Tetragonal CsRbClI from first principles

The formula and the starting structure were drawn at random, so another structure may well be more stable.

We optimised the atoms and lattice with plane-wave PBEsol in VASP, keeping the symmetry. We then ran G0W0@LDA (ABINIT) and r2SCAN (GPAW) on the result. For comparison we relaxed it with the machine-learned potential MACE-MPA-0.

Computing times, on virtual CPUs of a shared server
Method | k-points | One run
PBEsol (VASP) | 6×6×4 | not given
r2SCAN (GPAW) | 6×6×4 | 3.4 min on 2 CPUs
PBE0@PBE (GPAW) | 4×4×2 | 55 s on 2 CPUs
G0W0@LDA (ABINIT) | 3×3×2 | not given
MACE-MPA-0 | n/a | under 1 s on 1 CPU
One run is the wall time to compute the 4-atom cell from scratch, at fixed geometry with those k-points, plus any analysis of its bands, orbitals and charges, which differs between methods.

The G0W0@LDA gap is rough, as its k-mesh is coarse. Spin-orbit coupling is left out of the properties listed below, though the crystal holds I. The formation energy's elemental references include the I2 molecule.

Band gap (eV): PBEsol gives 4.10, G0W0@LDA gives 6.36, r2SCAN gives 4.78
Formation energy (eV/atom): PBEsol gives −1.795, MACE-MPA-0 gives −1.824
Volume per atom (Å³): PBEsol gives 46.81, MACE-MPA-0 gives 49.48
Bulk modulus (GPa): PBEsol gives 10, MACE-MPA-0 gives 7
Harmonic-mean electron mass (m_e): PBEsol gives 0.378, r2SCAN gives 0.391
Mean electronic permittivity: PBEsol gives 2.60
Shear modulus (GPa): PBEsol gives 5, MACE-MPA-0 gives 4
Debye temperature from elasticity (K): PBEsol gives 109, MACE-MPA-0 gives 101

In PBEsol the gap is direct; the valence edge is mainly I p.

At 0 K, PBEsol finds a vibration that is very soft or unstable, though local-orbital optB88-vdW in the program CP2K finds no imaginary vibration at the zone centre.

The crystal is tetragonal, P4mm (No. 99), with a = 4.990 Å, c = 7.519 Å. Its sites are Cl 1a (0, 0, 0.023); Rb 1a (0, 0, 0.452); I 1b (1/2, 1/2, 0.497); Cs 1b (1/2, 1/2, 0.994). Cs has 4 Cl at 3.54 and 2 I at 3.73 to 3.78 Å; Rb has 1 Cl at 3.23 and 4 I at 3.54 Å.